Relaxed structures: Pm-3m Na3OCl(110) on F-43m ZnTe(110)

1 cell of Na3OCl(110) on 1 of ZnTe(110), with [001] along [1-10]; the film is strained by −2.9% and −2.9% in the plane and +2.0% along its normal. The learned potential PET-MAD placed the film on the substrate, for up to three pairs of terminations. DFT then relaxed up to 6 Å on each side of the interface, with the rest of the substrate held and the rest of the film rigid, and the same atoms of each slab alone.

The interface (6 Cl, 18 Na, 6 O, 9 Te and 9 Zn atoms), relaxed in r2SCAN+rVV10:
48
Lattice="4.303 0 0 0 6.0853 0 0 0 50.4" pbc="T T F"
Te 2.148 4.4 6.732
Zn 4.298 5.62 7.461
Zn 2.15 3.059 8.993
Te 4.3 1.528 9.098
Te 2.152 4.547 11.201
Zn 0.001 6.075 11.245
Te 0 1.521 13.368
Zn 2.151 3.043 13.368
Zn 0 0 15.519
Te 2.151 4.564 15.519
Te 0 1.521 17.671
Zn 2.151 3.043 17.671
Te 2.151 4.602 19.754
Zn 4.302 0.027 19.867
Zn 2.15 3 21.796
Te 4.301 1.507 22.084
Te 2.148 4.592 23.884
Zn 4.3 5.99 24.424
Na 4.299 2.759 25.256
O 4.3 0.63 26.214
Na 2.148 0.401 26.435
Cl 2.148 3.31 27.203
Na 4.301 4.887 28.129
Na 4.298 1.875 28.264
Cl 2.146 0.357 29.655
Na 2.148 3.449 29.878
O 4.299 3.441 29.884
Na 4.299 1.921 31.451
Na 4.299 4.963 31.451
Na 2.148 0.399 33.05
O 4.299 0.399 33.05
Cl 2.148 3.442 33.05
Na 4.299 1.921 34.649
Na 4.299 4.963 34.649
Cl 2.148 0.399 36.248
Na 2.148 3.442 36.248
O 4.299 3.442 36.248
Na 4.299 1.921 37.847
Na 4.299 4.963 37.847
Cl 2.148 3.48 39.398
Na 2.15 0.36 39.468
O 4.301 0.411 39.459
Na 4.301 2.138 40.844
Na 4.299 5.073 41.191
Cl 2.15 0.407 42.509
O 4.301 3.381 42.685
Na 2.15 3.754 42.901
Na 4.303 1.499 43.705

The strained slab of Pm-3m Na3OCl(110) alone (6 Cl, 18 Na and 6 O atoms), relaxed in r2SCAN+rVV10:
30
Lattice="4.303 0 0 0 6.0853 0 0 0 32" pbc="T T F"
Na 4.3 4.502 6.961
Na 2.148 0.712 7.714
O 4.3 0.329 7.939
Cl 2.148 3.441 8.109
Na 4.298 2.015 9.443
Na 4.3 5.185 9.799
Na 2.147 3.391 11.177
O 4.299 3.443 11.172
Cl 2.148 0.42 11.257
Na 4.298 1.911 12.802
Na 4.298 4.953 12.802
Na 2.147 0.389 14.401
O 4.298 0.389 14.401
Cl 2.147 3.432 14.401
Na 4.298 1.911 16
Na 4.298 4.953 16
Cl 2.147 0.389 17.599
Na 2.147 3.432 17.599
O 4.298 3.432 17.599
Na 4.298 1.911 19.198
Na 4.298 4.953 19.198
Cl 2.147 3.47 20.749
Na 2.149 0.35 20.82
O 4.3 0.401 20.81
Na 4.3 2.128 22.195
Na 4.298 5.063 22.542
Cl 2.149 0.397 23.86
O 4.3 3.371 24.036
Na 2.149 3.744 24.252
Na 4.301 1.489 25.057
